Relaxed structures from a DFT study of Si2 adsorbed on Al-terminated γ-TiAl(110)

They can include metastable forms and reference structures, such as a clean host or a free molecule. Learned potentials proposed many of the starting structures, and made any amorphous part.

A slab (Al48Si2Ti36), relaxed in rev-vdW-DF2 with the first 48 atoms held:
86
Lattice="12.1905 0 0 -4.0635 11.2331 0 0 0 22.5" pbc="T T F"
Al 0 1.404 6
Al 4.064 1.404 6
Al 8.127 1.404 6
Al 0 4.212 6
Al 4.064 4.212 6
Al 8.127 4.212 6
Al 0 7.021 6
Al 4.064 7.021 6
Al 8.127 7.021 6
Al 0 9.829 6
Al 4.064 9.829 6
Al 8.127 9.829 6
Ti 2.032 0 7.404
Ti 6.095 0 7.404
Ti 10.159 0 7.404
Ti 2.032 2.808 7.404
Ti 6.095 2.808 7.404
Ti 10.159 2.808 7.404
Ti -2.032 5.617 7.404
Ti 2.032 5.617 7.404
Ti 6.095 5.617 7.404
Ti -2.032 8.425 7.404
Ti 2.032 8.425 7.404
Ti 6.095 8.425 7.404
Al 0 1.404 8.808
Al 4.064 1.404 8.808
Al 8.127 1.404 8.808
Al 0 4.212 8.808
Al 4.064 4.212 8.808
Al 8.127 4.212 8.808
Al 0 7.021 8.808
Al 4.064 7.021 8.808
Al 8.127 7.021 8.808
Al 0 9.829 8.808
Al 4.064 9.829 8.808
Al 8.127 9.829 8.808
Ti 2.032 0 10.212
Ti 6.095 0 10.212
Ti 10.159 0 10.212
Ti 2.032 2.808 10.212
Ti 6.095 2.808 10.212
Ti 10.159 2.808 10.212
Ti -2.032 5.617 10.212
Ti 2.032 5.617 10.212
Ti 6.095 5.617 10.212
Ti -2.032 8.425 10.212
Ti 2.032 8.425 10.212
Ti 6.095 8.425 10.212
Al -0.002 1.398 11.615
Al 4.047 1.403 11.649
Al 8.145 1.397 11.649
Al 0.002 4.218 11.615
Al 4.045 4.219 11.648
Al 8.143 4.214 11.65
Al 0.005 7.045 11.617
Al 4.061 7.019 11.633
Al 8.124 6.998 11.63
Al 4.066 9.831 11.633
Al 8.122 9.805 11.617
Al 0.004 9.851 11.63
Ti 1.982 2.81 13.045
Ti 6.095 2.808 12.976
Ti 10.208 2.806 13.045
Ti -1.977 5.638 13.03
Ti 1.983 5.656 13.027
Ti -2.032 8.425 13.028
Ti 6.111 8.368 13.045
Ti 2.016 8.481 13.045
Ti -2.087 11.212 13.03
Ti 6.144 11.194 13.027
Ti 6.105 0.066 13.134
Ti 6.086 5.551 13.134
Al 3.999 7.049 14.348
Al 8.183 7.018 14.347
Al -0.056 9.832 14.347
Al 4.129 9.801 14.348
Al -0.005 1.386 14.355
Al 3.836 1.395 14.439
Al 8.361 1.382 14.44
Al 0.004 4.231 14.355
Al 3.831 4.235 14.439
Al 8.356 4.222 14.439
Al 0.006 7.059 14.355
Al 8.121 9.791 14.355
Si 6.098 1.614 15.412
Si 6.094 4.001 15.412

A slab (Al48Si2Ti36), relaxed in rev-vdW-DF2 with the first 48 atoms held:
86
Lattice="12.1905 0 0 -4.0635 11.2331 0 0 0 22.5" pbc="T T F"
Al 0 1.404 6
Al 4.064 1.404 6
Al 8.127 1.404 6
Al 0 4.212 6
Al 4.064 4.212 6
Al 8.127 4.212 6
Al 0 7.021 6
Al 4.064 7.021 6
Al 8.127 7.021 6
Al 0 9.829 6
Al 4.064 9.829 6
Al 8.127 9.829 6
Ti 2.032 0 7.404
Ti 6.095 0 7.404
Ti 10.159 0 7.404
Ti 2.032 2.808 7.404
Ti 6.095 2.808 7.404
Ti 10.159 2.808 7.404
Ti -2.032 5.617 7.404
Ti 2.032 5.617 7.404
Ti 6.095 5.617 7.404
Ti -2.032 8.425 7.404
Ti 2.032 8.425 7.404
Ti 6.095 8.425 7.404
Al 0 1.404 8.808
Al 4.064 1.404 8.808
Al 8.127 1.404 8.808
Al 0 4.212 8.808
Al 4.064 4.212 8.808
Al 8.127 4.212 8.808
Al 0 7.021 8.808
Al 4.064 7.021 8.808
Al 8.127 7.021 8.808
Al 0 9.829 8.808
Al 4.064 9.829 8.808
Al 8.127 9.829 8.808
Ti 2.032 0 10.212
Ti 6.095 0 10.212
Ti 10.159 0 10.212
Ti 2.032 2.808 10.212
Ti 6.095 2.808 10.212
Ti 10.159 2.808 10.212
Ti -2.032 5.617 10.212
Ti 2.032 5.617 10.212
Ti 6.095 5.617 10.212
Ti -2.032 8.425 10.212
Ti 2.032 8.425 10.212
Ti 6.095 8.425 10.212
Al -0.016 1.403 11.649
Al 4.082 1.397 11.649
Al 8.126 1.399 11.615
Al -0.018 4.22 11.649
Al 4.079 4.213 11.649
Al 8.129 4.218 11.615
Al -0.002 7.02 11.634
Al 4.06 6.999 11.629
Al 8.132 7.044 11.617
Al 0.002 9.83 11.633
Al 4.059 9.806 11.617
Al 8.13 9.85 11.629
Ti 2.031 2.808 12.976
Ti 6.144 2.806 13.045
Ti 10.111 2.811 13.046
Ti 6.148 5.637 13.029
Ti 10.11 5.656 13.029
Ti 2.051 8.37 13.047
Ti 6.094 8.425 13.027
Ti -2.05 8.48 13.047
Ti 2.08 11.194 13.028
Ti 6.043 11.213 13.029
Ti 2.039 0.065 13.132
Ti 2.025 5.552 13.131
Al -0.063 7.049 14.348
Al 4.12 7.017 14.348
Al 0.064 9.801 14.347
Al 8.07 9.832 14.348
Al -0.228 1.394 14.441
Al 4.297 1.379 14.441
Al 8.123 1.387 14.355
Al -0.233 4.238 14.443
Al 4.291 4.222 14.441
Al 8.131 4.231 14.355
Al 8.131 7.058 14.356
Al 4.059 9.793 14.355
Si 2.035 1.615 15.411
Si 2.029 4.001 15.412
